Relaxed structures from a DFT study of Se on N's site at the inversion domain boundary of the type IDB* on (10-10) in AlN (P63mc)

They can include metastable forms and reference structures, such as a clean host or a free molecule. Learned potentials proposed many of the starting structures, and made any amorphous part.

A guest at one site (Al168N167Se, charge +1), relaxed in r2SCAN:
336
Lattice="9.3213 0 0 0 9.9579 0 0 0 37.7299" pbc="T T T"
N 0.002 3.02 0.849
N 3.104 3.02 0.849
N 6.214 3.024 0.842
Al 0 4.918 0.834
Al 3.106 4.918 0.834
Al 6.214 4.92 0.828
N 3.107 7.999 0.842
N 6.214 8 0.832
N 9.32 7.999 0.842
Al 0.001 9.899 0.822
Al 3.105 9.899 0.822
Al 6.214 9.899 0.799
N 1.553 0.526 1.736
N 4.67 0.535 1.706
N 7.758 0.535 1.706
Al 1.553 2.424 1.734
Al 4.661 2.434 1.725
Al 7.766 2.434 1.725
N 1.553 5.505 1.744
N 4.663 5.506 1.74
N 7.765 5.506 1.74
Al 1.553 7.405 1.719
Al 4.664 7.403 1.713
Al 7.763 7.403 1.713
N 4.662 3.012 3.538
N 7.765 3.012 3.538
Al 1.553 4.898 3.522
Al 4.67 4.909 3.521
Al 7.757 4.909 3.521
N 1.553 7.993 3.529
N 4.667 7.998 3.518
N 7.76 7.998 3.518
Al 1.553 9.892 3.515
Al 4.689 9.898 3.463
Al 7.738 9.897 3.463
N 1.553 2.998 3.55
N 3.146 0.524 4.377
N 6.214 0.521 4.429
N 9.281 0.524 4.377
Al 3.111 2.436 4.44
Al 6.214 2.429 4.426
Al 9.316 2.436 4.44
N 3.109 5.494 4.414
N 6.214 5.506 4.445
N 9.318 5.494 4.414
Al 3.114 7.37 4.372
Al 6.214 7.402 4.414
Al 9.313 7.37 4.372
Al 3.404 9.76 6.052
Al 9.023 9.76 6.052
N 6.213 3.026 6.231
N 3.13 3.089 6.236
N 9.297 3.089 6.236
Al 6.214 4.912 6.244
Al 3.149 4.973 6.219
Al 9.278 4.973 6.219
N 3.149 7.921 6.186
N 9.278 7.921 6.186
N 6.214 8.02 6.219
Al 6.214 9.911 6.24
Se 1.553 0.457 7.144
N 4.7 0.536 7.121
N 7.728 0.536 7.121
Al 4.66 2.469 7.115
Al 7.767 2.469 7.115
N 1.553 5.443 7.133
N 4.681 5.506 7.137
N 7.746 5.506 7.137
Al 1.553 7.429 7.094
Al 4.69 7.399 7.114
Al 7.737 7.399 7.114
Al 1.553 2.874 7.197
Al 4.66 0.651 9.023
Al 7.767 0.651 9.023
N 4.653 2.569 8.996
N 7.775 2.569 8.996
Al 1.553 5.636 9.035
Al 4.668 5.64 9.023
Al 7.759 5.64 9.023
N 1.553 7.544 8.977
N 4.659 7.566 8.987
N 7.768 7.566 8.987
N 1.553 2.678 9.079
Al 1.553 0.809 9.383
N 6.214 0.075 9.888
Al 3.146 3.204 9.922
Al 6.214 3.152 9.874
Al 9.281 3.204 9.922
N 6.214 5.045 9.886
N 3.12 5.077 9.896
N 9.307 5.077 9.896
Al 0.004 8.141 9.875
Al 3.102 8.141 9.875
Al 6.214 8.144 9.874
N 3.135 0.086 9.964
N 9.292 0.086 9.964
Al 6.214 0.672 11.7
N 3.113 2.573 11.695
N 6.214 2.571 11.673
N 9.314 2.573 11.695
Al 3.11 5.666 11.703
Al 6.214 5.651 11.692
Al 9.318 5.666 11.703
N 6.214 7.548 11.666
N 0 7.559 11.673
N 3.106 7.559 11.673
Al 3.141 0.675 11.764
Al 9.286 0.675 11.764
N 1.553 0.089 12.591
N 4.682 0.074 12.607
N 7.746 0.074 12.607
Al 1.553 3.166 12.595
Al 4.67 3.164 12.596
Al 7.758 3.164 12.596
N 1.553 5.064 12.574
N 4.662 5.062 12.578
N 7.765 5.062 12.578
Al 1.553 8.142 12.585
Al 4.665 8.133 12.585
Al 7.762 8.133 12.585
Al 1.553 0.671 14.398
Al 4.669 0.668 14.403
Al 7.758 0.668 14.403
N 1.553 2.569 14.374
N 4.663 2.567 14.376
N 7.764 2.567 14.376
Al 1.553 5.649 14.382
Al 4.661 5.647 14.384
Al 7.766 5.647 14.384
N 1.553 7.548 14.367
N 4.661 7.544 14.368
N 7.766 7.544 14.368
N 3.108 0.076 15.271
N 6.214 0.072 15.285
N 9.319 0.076 15.271
Al 3.108 3.157 15.279
Al 6.214 3.157 15.284
Al 9.32 3.157 15.279
N -0.001 5.055 15.264
N 3.107 5.055 15.264
N 6.214 5.055 15.267
Al 3.107 8.134 15.275
Al 6.214 8.132 15.278
Al 9.32 8.134 15.275
Al 3.107 0.662 17.073
Al 6.214 0.662 17.08
Al 9.32 0.662 17.073
N -0.001 2.562 17.06
N 3.107 2.562 17.06
N 6.214 2.561 17.063
Al -0.001 5.642 17.067
Al 3.107 5.642 17.067
Al 6.214 5.641 17.069
N -0.001 7.54 17.056
N 3.107 7.541 17.056
N 6.214 7.539 17.06
N 1.553 0.07 17.954
N 4.659 0.07 17.957
N 7.769 0.07 17.957
Al 1.553 3.151 17.962
Al 4.659 3.151 17.964
Al 7.768 3.151 17.964
N 1.553 5.05 17.951
N 4.659 5.049 17.952
N 7.768 5.049 17.952
Al 1.553 8.129 17.96
Al 4.66 8.129 17.961
Al 7.768 8.129 17.962
N 1.553 2.557 19.745
N 4.66 2.557 19.746
N 7.768 2.557 19.746
N 1.553 7.536 19.744
N 4.66 7.535 19.745
N 7.767 7.535 19.745
Al 1.553 0.658 19.753
Al 4.659 0.658 19.755
Al 7.768 0.658 19.755
Al 1.553 5.637 19.751
Al 4.66 5.637 19.752
Al 7.768 5.637 19.752
N 0 0.066 20.639
N 3.106 0.066 20.639
N 6.214 0.066 20.639
Al 0 3.147 20.644
Al 3.106 3.146 20.644
Al 6.214 3.146 20.644
N 0 5.045 20.637
N 3.106 5.045 20.637
N 6.214 5.045 20.637
Al 0 8.125 20.643
Al 3.106 8.125 20.643
Al 6.214 8.125 20.643
Al 0 0.653 22.437
Al 3.106 0.653 22.437
Al 6.214 0.653 22.437
N 0 2.553 22.431
N 3.106 2.553 22.431
N 6.214 2.553 22.431
Al 0 5.632 22.435
Al 3.106 5.632 22.435
Al 6.214 5.632 22.435
N 0 7.532 22.43
N 3.106 7.532 22.43
N 6.214 7.532 22.43
N 1.553 0.063 23.324
N 4.66 0.063 23.323
N 7.767 0.063 23.323
Al 1.553 3.146 23.322
Al 4.66 3.146 23.322
Al 7.767 3.146 23.322
N 1.553 5.042 23.323
N 4.66 5.042 23.323
N 7.767 5.042 23.323
Al 1.553 8.124 23.321
Al 4.66 8.124 23.321
Al 7.767 8.124 23.321
Al 1.553 0.655 25.124
Al 4.66 0.655 25.123
Al 7.767 0.655 25.123
N 1.553 2.543 25.113
N 4.66 2.543 25.113
N 7.767 2.543 25.113
Al 1.553 5.633 25.123
Al 4.66 5.633 25.123
Al 7.767 5.633 25.123
N 1.553 7.522 25.112
N 4.66 7.522 25.112
N 7.767 7.522 25.112
N -0.001 0.07 25.982
N 3.107 0.07 25.982
N 6.214 0.07 25.982
Al 0 3.129 25.978
Al 3.107 3.129 25.978
Al 6.214 3.129 25.978
N 0 5.049 25.982
N 3.107 5.049 25.982
N 6.214 5.049 25.982
Al 0 8.108 25.977
Al 3.107 8.108 25.977
Al 6.214 8.108 25.977
N -0.001 3.03 27.856
N 3.107 3.03 27.856
N 6.214 3.03 27.856
Al 0 4.95 27.859
Al 3.107 4.95 27.859
Al 6.214 4.95 27.859
N -0.001 8.009 27.856
N 3.107 8.009 27.856
N 6.214 8.009 27.856
Al -0.001 9.929 27.859
Al 3.107 9.929 27.859
Al 6.214 9.929 27.859
N 1.553 0.557 28.725
N 4.66 0.557 28.725
N 7.767 0.557 28.725
Al 1.553 2.445 28.713
Al 4.66 2.445 28.713
Al 7.767 2.445 28.713
N 1.553 5.535 28.726
N 4.66 5.535 28.726
N 7.767 5.535 28.726
Al 1.553 7.424 28.713
Al 4.66 7.424 28.713
Al 7.767 7.424 28.713
N 1.553 3.037 30.515
N 4.66 3.037 30.516
N 7.767 3.037 30.516
Al 1.553 4.933 30.515
Al 4.66 4.933 30.515
Al 7.767 4.933 30.515
N 1.553 8.015 30.514
N 4.66 8.015 30.515
N 7.767 8.015 30.515
Al 1.553 9.912 30.513
Al 4.66 9.912 30.514
Al 7.767 9.912 30.514
N 0 0.546 31.406
N 3.106 0.546 31.406
N 6.214 0.546 31.406
Al 0 2.446 31.401
Al 3.106 2.446 31.401
Al 6.214 2.446 31.401
N 0 5.525 31.408
N 3.106 5.525 31.408
N 6.214 5.525 31.409
Al 0 7.425 31.4
Al 3.106 7.425 31.4
Al 6.214 7.425 31.4
N 0 3.033 33.201
N 3.106 3.033 33.201
N 6.214 3.033 33.202
Al 0 4.931 33.193
Al 3.106 4.931 33.193
Al 6.214 4.931 33.194
N 0 8.011 33.199
N 3.106 8.011 33.199
N 6.214 8.012 33.2
Al 0 9.91 33.19
Al 3.106 9.91 33.19
Al 6.214 9.91 33.191
N 1.553 0.542 34.091
N 4.659 0.542 34.088
N 7.769 0.542 34.088
Al 1.553 2.441 34.086
Al 4.659 2.441 34.085
Al 7.768 2.441 34.085
N 1.553 5.52 34.095
N 4.66 5.52 34.094
N 7.768 5.52 34.094
Al 1.553 7.419 34.084
Al 4.659 7.419 34.082
Al 7.768 7.419 34.082
N 1.553 3.028 35.888
N 4.658 3.028 35.887
N 7.769 3.028 35.887
Al 1.553 4.926 35.878
Al 4.659 4.926 35.876
Al 7.768 4.926 35.876
N 1.553 8.006 35.886
N 4.659 8.006 35.883
N 7.769 8.006 35.883
Al 1.553 9.905 35.871
Al 4.658 9.906 35.867
Al 7.77 9.906 35.867
N 0.001 0.536 36.775
N 3.105 0.536 36.775
N 6.214 0.539 36.76
Al 0 2.435 36.772
Al 3.106 2.435 36.772
Al 6.214 2.437 36.767
N -0.001 5.514 36.783
N 3.107 5.514 36.783
N 6.214 5.514 36.778
Al 0 7.413 36.766
Al 3.106 7.413 36.766
Al 6.214 7.412 36.76

A guest at one site (Al168N167Se, charge +1), relaxed in r2SCAN:
336
Lattice="9.3213 0 0 0 9.9579 0 0 0 37.7299" pbc="T T T"
N -0.001 3.047 0.831
N 3.125 3.054 0.818
N 6.195 3.054 0.818
Al -0.001 4.951 0.826
Al 3.113 4.952 0.826
Al 6.207 4.952 0.826
N -0.001 8.027 0.847
N 3.111 8.027 0.839
N 6.209 8.027 0.839
Al -0.001 9.926 0.83
Al 3.113 9.924 0.826
Al 6.208 9.924 0.826
N 1.557 0.564 1.734
N 4.66 0.558 1.746
N 7.763 0.564 1.734
Al 1.581 2.462 1.67
Al 4.66 2.459 1.725
Al 7.739 2.462 1.67
N 1.556 5.536 1.731
N 4.66 5.537 1.747
N 7.764 5.536 1.731
Al 1.56 7.433 1.717
Al 4.66 7.437 1.732
Al 7.76 7.433 1.717
N 1.577 3.048 3.473
N 4.66 3.045 3.535
N 7.743 3.048 3.473
Al 4.66 4.944 3.533
Al 1.551 4.964 3.519
Al 7.769 4.964 3.519
N 1.581 8.031 3.52
N 4.66 8.024 3.539
N 7.739 8.031 3.52
Al 1.588 9.908 3.51
Al 4.66 9.927 3.532
Al 7.732 9.908 3.51
Al -0.001 2.328 4.102
N -0.001 0.49 4.409
N 3.107 0.564 4.449
N 6.213 0.564 4.449
Al 3.109 2.46 4.422
Al 6.211 2.46 4.422
N 3.102 5.522 4.444
N 6.218 5.522 4.444
N -0.001 5.63 4.38
Al 3.115 7.422 4.429
Al 6.205 7.422 4.429
Al -0.001 7.514 4.365
Se -0.001 3.148 6.249
N 3.143 3.057 6.241
N 6.177 3.057 6.241
Al -0.001 5.473 6.23
N -0.001 7.994 6.236
N 3.136 8.036 6.224
N 6.184 8.036 6.224
Al 3.14 9.9 6.235
Al 6.18 9.9 6.235
Al 3.103 4.963 6.253
Al 6.217 4.963 6.253
Al -0.001 9.919 6.252
N 4.66 0.561 7.133
Al 4.66 2.48 7.13
N 4.66 5.516 7.123
N 1.598 5.641 7.13
N 7.722 5.641 7.13
Al 4.66 7.428 7.123
N 1.584 0.455 7.167
N 7.736 0.455 7.167
Al 1.605 7.546 7.161
Al 7.715 7.546 7.161
Al 1.827 2.32 7.277
Al 7.493 2.32 7.277
Al 4.66 0.634 9.032
N 4.66 2.561 9.011
Al 4.66 5.609 9.013
Al 1.558 5.653 9.016
Al 7.762 5.653 9.016
N 4.66 7.529 9.002
N 1.557 7.579 9.034
N 7.763 7.579 9.034
Al 1.556 0.559 9.085
Al 7.764 0.559 9.085
N 1.589 2.49 9.08
N 7.731 2.49 9.08
N -0.001 0.032 9.927
N 3.129 0.036 9.914
N 6.191 0.036 9.914
Al -0.001 3.121 9.883
Al 3.122 3.139 9.929
Al 6.199 3.139 9.929
N -0.001 5.023 9.855
N 3.101 5.029 9.88
N 6.219 5.029 9.88
Al -0.001 8.111 9.922
Al 3.126 8.112 9.909
Al 6.194 8.112 9.909
Al 3.114 0.644 11.716
Al 6.206 0.644 11.716
Al -0.001 0.651 11.722
N -0.001 2.547 11.681
N 3.116 2.541 11.703
N 6.204 2.541 11.703
Al -0.001 5.61 11.688
Al 3.107 5.622 11.697
Al 6.213 5.622 11.697
N -0.001 7.506 11.692
N 3.11 7.516 11.689
N 6.21 7.516 11.689
N 1.555 0.049 12.583
N 4.66 0.046 12.595
N 7.765 0.049 12.583
Al 1.553 3.129 12.592
Al 4.66 3.132 12.61
Al 7.767 3.129 12.592
N 1.553 5.027 12.571
N 4.66 5.03 12.576
N 7.767 5.027 12.571
Al 1.554 8.104 12.592
Al 4.66 8.105 12.599
Al 7.766 8.104 12.592
Al 1.554 0.639 14.388
Al 4.66 0.64 14.394
Al 7.766 0.639 14.388
N 1.552 2.538 14.373
N 4.66 2.538 14.385
N 7.768 2.538 14.373
Al 1.552 5.618 14.378
Al 4.66 5.619 14.383
Al 7.768 5.618 14.378
N 1.554 7.517 14.373
N 4.66 7.516 14.378
N 7.767 7.517 14.373
N -0.001 0.048 15.267
N 3.105 0.048 15.271
N 6.215 0.048 15.271
Al -0.001 3.129 15.277
Al 3.105 3.129 15.28
Al 6.216 3.129 15.28
N -0.001 5.028 15.262
N 3.105 5.028 15.263
N 6.215 5.028 15.263
Al -0.001 8.107 15.276
Al 3.106 8.107 15.279
Al 6.214 8.107 15.279
Al -0.001 0.64 17.068
Al 3.106 0.64 17.07
Al 6.214 0.64 17.07
N -0.001 2.539 17.059
N 3.105 2.539 17.062
N 6.215 2.539 17.062
Al -0.001 5.619 17.064
Al 3.106 5.619 17.065
Al 6.214 5.619 17.065
N -0.001 7.517 17.058
N 3.106 7.517 17.06
N 6.214 7.517 17.06
N 1.552 5.029 17.95
N 4.66 5.029 17.95
N 1.552 0.049 17.953
N 4.66 0.049 17.953
N 7.768 0.049 17.953
Al 1.552 3.13 17.96
Al 4.66 3.13 17.96
Al 7.768 3.13 17.96
N 7.768 5.029 17.95
Al 1.553 8.108 17.96
Al 4.66 8.108 17.96
Al 7.768 8.108 17.96
N 1.553 2.54 19.745
N 4.66 2.54 19.745
N 7.768 2.54 19.745
Al 1.553 5.62 19.748
Al 4.66 5.62 19.748
Al 7.767 5.62 19.748
N 1.553 7.519 19.744
N 4.66 7.519 19.744
N 7.767 7.519 19.744
Al 1.553 0.641 19.75
Al 4.66 0.641 19.75
Al 7.768 0.641 19.75
N -0.001 0.052 20.637
N 3.106 0.052 20.637
N 6.214 0.052 20.637
Al -0.001 3.132 20.641
Al 3.106 3.132 20.641
Al 6.214 3.132 20.641
N -0.001 5.031 20.636
N 3.107 5.031 20.635
N 6.214 5.031 20.635
Al -0.001 8.111 20.641
Al 3.106 8.111 20.641
Al 6.214 8.111 20.641
Al -0.001 0.643 22.433
Al 3.107 0.643 22.432
Al 6.214 0.643 22.432
N -0.001 2.543 22.43
N 3.107 2.543 22.429
N 6.214 2.543 22.429
Al -0.001 5.622 22.432
Al 3.107 5.622 22.431
Al 6.214 5.622 22.431
N -0.001 7.522 22.429
N 3.107 7.522 22.429
N 6.214 7.522 22.429
N 1.553 0.055 23.321
N 4.66 0.055 23.321
N 7.767 0.055 23.321
Al 1.553 3.138 23.318
Al 4.66 3.138 23.318
Al 7.767 3.138 23.318
N 1.553 5.034 23.32
N 4.66 5.034 23.32
N 7.767 5.034 23.321
Al 1.553 8.117 23.318
Al 4.66 8.117 23.318
Al 7.767 8.117 23.318
Al 1.553 0.652 25.119
Al 4.66 0.652 25.119
Al 7.767 0.652 25.119
N 1.553 2.54 25.111
N 4.66 2.54 25.111
N 7.767 2.54 25.111
Al 1.553 5.631 25.118
Al 4.66 5.631 25.118
Al 7.767 5.631 25.118
N 1.553 7.519 25.111
N 4.66 7.519 25.111
N 7.767 7.519 25.111
N -0.001 0.069 25.979
N 3.107 0.069 25.979
N 6.214 0.069 25.979
Al -0.001 3.128 25.974
Al 3.107 3.128 25.974
Al 6.214 3.128 25.974
N -0.001 5.048 25.978
N 3.107 5.048 25.979
N 6.214 5.048 25.979
Al -0.001 8.107 25.974
Al 3.107 8.107 25.975
Al 6.214 8.107 25.975
N -0.001 3.034 27.853
N 3.106 3.034 27.854
N 6.214 3.034 27.854
Al -0.001 4.954 27.854
Al 3.106 4.954 27.854
Al 6.214 4.954 27.854
N -0.001 8.013 27.854
N 3.107 8.013 27.854
N 6.214 8.013 27.854
Al -0.001 9.932 27.855
Al 3.106 9.932 27.855
Al 6.214 9.932 27.855
N 1.553 0.562 28.722
N 4.66 0.562 28.722
N 7.767 0.562 28.722
Al 1.553 2.451 28.709
Al 4.66 2.451 28.709
Al 7.767 2.451 28.709
N 1.553 5.541 28.722
N 4.66 5.541 28.722
N 7.767 5.541 28.722
Al 1.553 7.43 28.71
Al 4.66 7.43 28.71
Al 7.767 7.43 28.71
N 1.552 3.046 30.511
N 4.66 3.046 30.511
N 7.768 3.046 30.511
Al 1.553 4.942 30.511
Al 4.66 4.943 30.511
Al 7.768 4.942 30.511
N 1.553 8.025 30.513
N 4.66 8.025 30.513
N 7.768 8.025 30.513
Al 1.553 9.921 30.511
Al 4.66 9.921 30.511
Al 7.768 9.921 30.511
N -0.001 0.558 31.405
N 3.106 0.558 31.404
N 6.214 0.558 31.404
Al -0.001 2.458 31.396
Al 3.106 2.458 31.394
Al 6.214 2.458 31.394
N -0.001 5.537 31.405
N 3.106 5.537 31.404
N 6.214 5.537 31.403
Al -0.001 7.437 31.398
Al 3.106 7.437 31.397
Al 6.214 7.437 31.397
N -0.001 3.048 33.196
N 3.105 3.049 33.193
N 6.215 3.049 33.193
Al -0.001 4.947 33.189
Al 3.106 4.947 33.188
Al 6.214 4.947 33.188
N -0.001 8.027 33.199
N 3.106 8.027 33.198
N 6.214 8.027 33.198
Al -0.001 9.926 33.19
Al 3.106 9.925 33.188
Al 6.214 9.925 33.188
N 1.553 0.559 34.091
N 4.66 0.559 34.088
N 7.767 0.559 34.091
Al 1.553 2.458 34.078
Al 4.66 2.458 34.072
Al 7.767 2.458 34.078
N 1.553 5.538 34.091
N 4.66 5.539 34.087
N 7.767 5.538 34.091
Al 1.553 7.437 34.083
Al 4.66 7.438 34.079
Al 7.767 7.437 34.083
N 1.554 3.049 35.88
N 7.766 3.049 35.88
N 4.66 3.051 35.868
Al 1.554 4.949 35.872
Al 4.66 4.95 35.868
Al 7.766 4.949 35.872
N 1.553 8.028 35.886
N 4.66 8.029 35.881
N 7.767 8.028 35.886
Al 1.554 9.926 35.873
Al 4.66 9.926 35.869
Al 7.767 9.926 35.873
N -0.001 0.559 36.779
N 3.109 0.56 36.777
N 6.212 0.56 36.777
Al -0.001 2.458 36.755
Al 3.114 2.459 36.75
Al 6.206 2.459 36.75
N -0.001 5.539 36.777
N 3.109 5.54 36.776
N 6.211 5.54 36.776
Al -0.001 7.438 36.768
Al 3.109 7.438 36.765
Al 6.211 7.438 36.765

A guest at one site (Al168N167Se, charge +1), relaxed in r2SCAN:
336
Lattice="9.3213 0 0 0 9.9579 0 0 0 37.7299" pbc="T T T"
N 3.112 3.031 0.84
N 6.209 3.031 0.84
Al 0 4.921 0.829
Al 3.116 4.927 0.827
Al 6.205 4.927 0.827
N 0 8.016 0.845
N 3.113 8.015 0.837
N 6.208 8.015 0.837
Al 0 9.913 0.826
Al 3.133 9.913 0.78
Al 6.187 9.913 0.78
N 0 3.02 0.855
N 1.591 0.541 1.695
N 4.66 0.538 1.739
N 7.73 0.541 1.695
Al 4.66 2.446 1.736
Al 1.563 2.456 1.74
Al 7.758 2.456 1.74
N 1.556 5.523 1.72
N 7.764 5.523 1.72
Al 1.557 7.399 1.697
Al 4.66 7.419 1.735
Al 7.764 7.399 1.697
N 4.66 5.52 1.753
Al 1.815 9.783 3.38
Al 7.505 9.783 3.38
N 4.66 3.026 3.543
N 1.595 3.12 3.521
N 7.725 3.12 3.521
Al 4.66 4.921 3.544
Al 1.605 5.006 3.516
Al 7.715 5.006 3.516
N 1.582 7.937 3.526
N 7.738 7.937 3.526
N 4.66 8.019 3.54
Al 4.66 9.92 3.539
N 3.143 0.543 4.448
N 6.178 0.543 4.448
Al 3.105 2.454 4.44
Al 6.215 2.454 4.44
Se 0 0.611 4.494
Al 0 2.947 4.453
N 0 5.474 4.459
N 3.13 5.522 4.468
N 6.19 5.522 4.468
Al 0 7.417 4.452
Al 3.137 7.396 4.462
Al 6.183 7.396 4.462
N 3.101 3.024 6.245
N 6.219 3.024 6.245
N 3.109 8.022 6.243
N 6.212 8.022 6.243
N 0 3.122 6.31
Al 3.116 4.917 6.271
Al 6.204 4.917 6.271
Al 0 4.997 6.336
N 0 7.945 6.296
Al 3.11 9.912 6.272
Al 6.211 9.912 6.272
Al -0.001 9.77 6.65
N 4.66 0.533 7.134
Al 4.66 2.45 7.129
N 4.66 5.514 7.134
Al 4.66 7.438 7.133
N 1.586 0.531 7.209
N 7.735 0.531 7.209
Al 1.551 2.468 7.151
Al 7.769 2.468 7.151
N 1.582 5.514 7.153
N 7.739 5.514 7.153
Al 1.592 7.405 7.151
Al 7.729 7.405 7.151
Al 4.66 0.643 9.03
N 1.556 2.581 9.023
N 4.66 2.565 9.002
N 7.765 2.581 9.023
Al 1.561 5.621 9.046
Al 4.66 5.624 9.026
Al 7.76 5.621 9.046
N 1.557 7.545 9.015
N 4.66 7.547 9.003
N 7.764 7.545 9.015
Al 1.578 0.671 9.087
Al 7.743 0.671 9.087
N 0 0.062 9.889
N 3.121 0.059 9.911
N 6.2 0.059 9.911
Al 0 3.158 9.896
Al 3.115 3.154 9.893
Al 6.205 3.154 9.893
N 0 5.045 9.891
N 3.114 5.041 9.894
N 6.206 5.041 9.894
Al 0 8.124 9.893
Al 3.111 8.128 9.893
Al 6.209 8.128 9.893
Al 0 0.659 11.705
Al 3.114 0.66 11.711
Al 6.206 0.66 11.711
N 0 2.555 11.68
N 3.11 2.556 11.68
N 6.211 2.556 11.68
Al 0 5.64 11.7
Al 3.11 5.639 11.7
Al 6.211 5.639 11.7
N 0 7.536 11.68
N 3.109 7.534 11.68
N 6.212 7.534 11.68
N 1.554 0.065 12.576
N 4.66 0.063 12.589
N 7.766 0.065 12.576
Al 1.554 3.144 12.583
Al 4.66 3.145 12.588
Al 7.766 3.144 12.583
N 1.554 5.044 12.573
N 4.66 5.044 12.579
N 7.767 5.044 12.573
Al 1.555 8.122 12.584
Al 4.66 8.122 12.587
Al 7.766 8.122 12.584
Al 1.553 0.654 14.38
Al 4.66 0.654 14.386
Al 7.767 0.654 14.38
N 1.553 2.553 14.367
N 4.66 2.553 14.37
N 7.767 2.553 14.367
Al 1.553 5.633 14.377
Al 4.66 5.633 14.38
Al 7.767 5.633 14.377
N 1.553 7.532 14.366
N 4.66 7.531 14.37
N 7.767 7.532 14.366
N 0 0.062 15.261
N 3.105 0.062 15.264
N 6.215 0.062 15.264
Al 0 3.143 15.269
Al 3.106 3.143 15.271
Al 6.214 3.143 15.271
N 0 5.042 15.26
N 3.106 5.041 15.261
N 6.214 5.041 15.261
Al 0 8.121 15.269
Al 3.106 8.121 15.271
Al 6.214 8.121 15.271
Al 0 0.652 17.061
Al 3.106 0.652 17.062
Al 6.214 0.652 17.062
N 0 2.551 17.053
N 3.106 2.551 17.054
N 6.214 2.551 17.054
Al 0 5.631 17.059
Al 3.106 5.631 17.061
Al 6.214 5.631 17.061
N 0 7.53 17.053
N 3.106 7.53 17.054
N 6.214 7.53 17.054
N 1.552 0.061 17.948
N 4.66 0.061 17.947
N 7.768 0.061 17.948
N 1.553 5.04 17.947
N 4.66 5.04 17.946
N 7.768 5.04 17.946
Al 1.553 3.141 17.953
Al 4.66 3.141 17.953
Al 7.768 3.141 17.953
Al 1.553 8.12 17.953
Al 4.66 8.12 17.953
Al 7.768 8.12 17.953
Al 1.553 0.651 19.743
Al 4.66 0.651 19.743
Al 7.768 0.651 19.743
N 1.553 2.55 19.739
N 4.66 2.55 19.739
N 7.767 2.55 19.739
Al 1.553 5.63 19.743
Al 4.66 5.63 19.743
Al 7.767 5.63 19.743
N 1.553 7.529 19.739
N 4.66 7.529 19.739
N 7.767 7.529 19.739
N 0 0.06 20.632
N 3.107 0.061 20.632
N 6.214 0.061 20.632
Al 0 3.141 20.635
Al 3.107 3.141 20.635
Al 6.214 3.141 20.635
N 0 5.039 20.632
N 3.107 5.039 20.632
N 6.214 5.039 20.632
Al 0 8.12 20.635
Al 3.107 8.12 20.635
Al 6.214 8.12 20.635
Al 0 0.65 22.427
Al 3.107 0.65 22.427
Al 6.214 0.65 22.427
N 0 2.55 22.425
N 3.107 2.55 22.425
N 6.214 2.55 22.425
Al 0 5.629 22.427
Al 3.107 5.629 22.426
Al 6.214 5.629 22.426
N 0 7.529 22.425
N 3.107 7.529 22.425
N 6.214 7.529 22.425
N 1.553 0.061 23.317
N 4.66 0.061 23.317
N 7.767 0.061 23.317
Al 1.553 3.144 23.313
Al 4.66 3.144 23.313
Al 7.767 3.144 23.313
N 1.553 5.04 23.317
N 4.66 5.04 23.317
N 7.767 5.04 23.317
Al 1.553 8.123 23.312
Al 4.66 8.123 23.312
Al 7.767 8.123 23.312
Al 1.553 0.656 25.114
Al 4.66 0.656 25.114
Al 7.767 0.656 25.114
N 1.553 2.545 25.107
N 4.66 2.545 25.107
N 7.767 2.545 25.107
Al 1.553 5.635 25.114
Al 4.66 5.635 25.114
Al 7.767 5.635 25.114
N 1.553 7.523 25.107
N 4.66 7.523 25.107
N 7.767 7.523 25.107
N 0 0.072 25.975
N 3.107 0.072 25.976
N 6.214 0.072 25.976
Al 0 3.132 25.969
Al 3.107 3.132 25.969
Al 6.214 3.132 25.969
N 0 5.051 25.976
N 3.107 5.051 25.977
N 6.214 5.051 25.977
Al 0 8.11 25.969
Al 3.107 8.11 25.969
Al 6.214 8.11 25.969
Al 0 9.933 27.849
Al 3.107 9.933 27.85
Al 6.214 9.933 27.85
N 0 3.035 27.851
N 3.107 3.035 27.851
N 6.214 3.035 27.851
Al 0 4.954 27.851
Al 3.107 4.954 27.851
Al 6.214 4.954 27.851
N 0 8.014 27.85
N 3.107 8.014 27.851
N 6.214 8.014 27.851
N 1.553 0.562 28.719
N 4.66 0.562 28.719
N 7.768 0.562 28.719
Al 1.553 2.45 28.705
Al 4.66 2.45 28.706
Al 7.768 2.45 28.705
N 1.553 5.54 28.721
N 4.66 5.54 28.721
N 7.767 5.54 28.721
Al 1.553 7.429 28.705
Al 4.66 7.429 28.705
Al 7.767 7.429 28.705
N 1.553 3.043 30.51
N 4.66 3.043 30.511
N 7.768 3.043 30.51
Al 1.553 4.939 30.508
Al 4.66 4.939 30.508
Al 7.768 4.939 30.508
N 1.553 8.021 30.51
N 4.66 8.022 30.51
N 7.768 8.021 30.51
Al 1.552 9.918 30.505
Al 4.66 9.918 30.505
Al 7.768 9.918 30.505
N 0 0.553 31.401
N 3.105 0.553 31.399
N 6.215 0.553 31.399
Al 0 2.453 31.394
Al 3.106 2.453 31.393
Al 6.215 2.453 31.393
N 0 5.532 31.405
N 3.106 5.532 31.403
N 6.214 5.532 31.403
Al 0 7.432 31.394
Al 3.106 7.432 31.392
Al 6.214 7.432 31.392
N 0 3.041 33.197
N 3.105 3.041 33.196
N 6.215 3.041 33.196
Al 0 4.939 33.188
Al 3.106 4.939 33.186
Al 6.215 4.939 33.186
N 0 8.019 33.197
N 3.105 8.019 33.195
N 6.215 8.019 33.195
Al 0 9.918 33.183
Al 3.104 9.918 33.179
Al 6.216 9.918 33.179
N 1.552 0.55 34.086
N 4.66 0.552 34.072
N 7.768 0.55 34.086
Al 1.552 2.45 34.08
Al 7.768 2.45 34.08
Al 4.66 2.451 34.074
N 1.553 5.529 34.092
N 4.66 5.529 34.087
N 7.767 5.529 34.092
Al 1.553 7.427 34.079
Al 4.66 7.426 34.073
Al 7.767 7.427 34.079
Al 4.66 9.914 35.843
N 1.551 3.036 35.887
N 4.66 3.04 35.878
N 7.769 3.036 35.887
Al 1.553 4.935 35.873
Al 4.66 4.936 35.866
Al 7.767 4.935 35.873
N 1.554 8.015 35.885
N 4.66 8.016 35.877
N 7.767 8.015 35.885
Al 1.552 9.915 35.864
Al 7.769 9.915 35.864
N 3.115 0.55 36.749
N 6.205 0.55 36.749
N 0 0.544 36.777
Al 0 2.443 36.771
Al 3.109 2.45 36.762
Al 6.211 2.45 36.762
N 0 5.523 36.782
N 3.11 5.524 36.778
N 6.211 5.524 36.778
Al 0 7.424 36.764
Al 3.11 7.421 36.759
Al 6.21 7.421 36.759
